Relaxed crystal structures

K2Pd3O4 (Fddd), relaxed in r2SCAN+rVV10:
{"group": "Fddd", "origin": 2, "cell": {"a": 5.498, "b": 9.817, "c": 21.835}, "sites": [["K", "16g", 0.125, 0.125, 0.5343], ["Pd", "8a", 0.125, 0.125, 0.125], ["Pd", "16g", 0.125, 0.125, 0.3737], ["O", "32h", 0.1181, 0.2897, 0.0674]]}

Rb2Ni3O4 (Fddd), relaxed in r2SCAN+rVV10:
{"group": "Fddd", "origin": 2, "cell": {"a": 4.972, "b": 8.86, "c": 24.674}, "sites": [["Rb", "16g", 0.125, 0.125, 0.5388], ["Ni", "8a", 0.125, 0.125, 0.125], ["Ni", "16g", 0.125, 0.125, 0.3747], ["O", "32h", 0.1227, 0.29, 0.077]]}

K2Ni3O4 (Fddd), relaxed in r2SCAN+rVV10:
{"group": "Fddd", "origin": 2, "cell": {"a": 4.929, "b": 8.84, "c": 22.725}, "sites": [["K", "16g", 0.125, 0.125, 0.5353], ["Ni", "8a", 0.125, 0.125, 0.125], ["Ni", "16g", 0.125, 0.125, 0.3744], ["O", "32h", 0.1211, 0.2894, 0.0728]]}

Rb2Ni3O4 (R-3m), relaxed in r2SCAN+rVV10:
{"group": "R-3m", "cell": {"a": 5.032, "c": 18.799}, "sites": [["Rb", "6c", 0, 0, 0.1157], ["Ni", "9e", 0.5, 0, 0], ["O", "6c", 0, 0, 0.2701], ["O", "6c", 0, 0, 0.3961]]}

K2Ni3O4 (R-3m), relaxed in r2SCAN+rVV10:
{"group": "R-3m", "cell": {"a": 5.002, "c": 17.821}, "sites": [["K", "6c", 0, 0, 0.1157], ["Ni", "9e", 0.5, 0, 0], ["O", "6c", 0, 0, 0.2662], ["O", "6c", 0, 0, 0.3996]]}

Rb2Pt3O4 (R-3m), relaxed in r2SCAN+rVV10:
{"group": "R-3m", "cell": {"a": 5.774, "c": 17.977}, "sites": [["Rb", "6c", 0, 0, 0.1114], ["Pt", "9e", 0.5, 0, 0], ["O", "6c", 0, 0, 0.2659], ["O", "6c", 0, 0, 0.4003]]}

Rb2Ni3O4 (R-3m), relaxed in r2SCAN:
{"group": "R-3m", "cell": {"a": 5.053, "c": 19.09}, "sites": [["Rb", "6c", 0, 0, 0.1148], ["Ni", "9e", 0.5, 0, 0], ["O", "6c", 0, 0, 0.271], ["O", "6c", 0, 0, 0.3949]]}

K2Ni3O4 (R-3m), relaxed in r2SCAN:
{"group": "R-3m", "cell": {"a": 5.023, "c": 18.012}, "sites": [["K", "6c", 0, 0, 0.1154], ["Ni", "9e", 0.5, 0, 0], ["O", "6c", 0, 0, 0.2669], ["O", "6c", 0, 0, 0.3987]]}
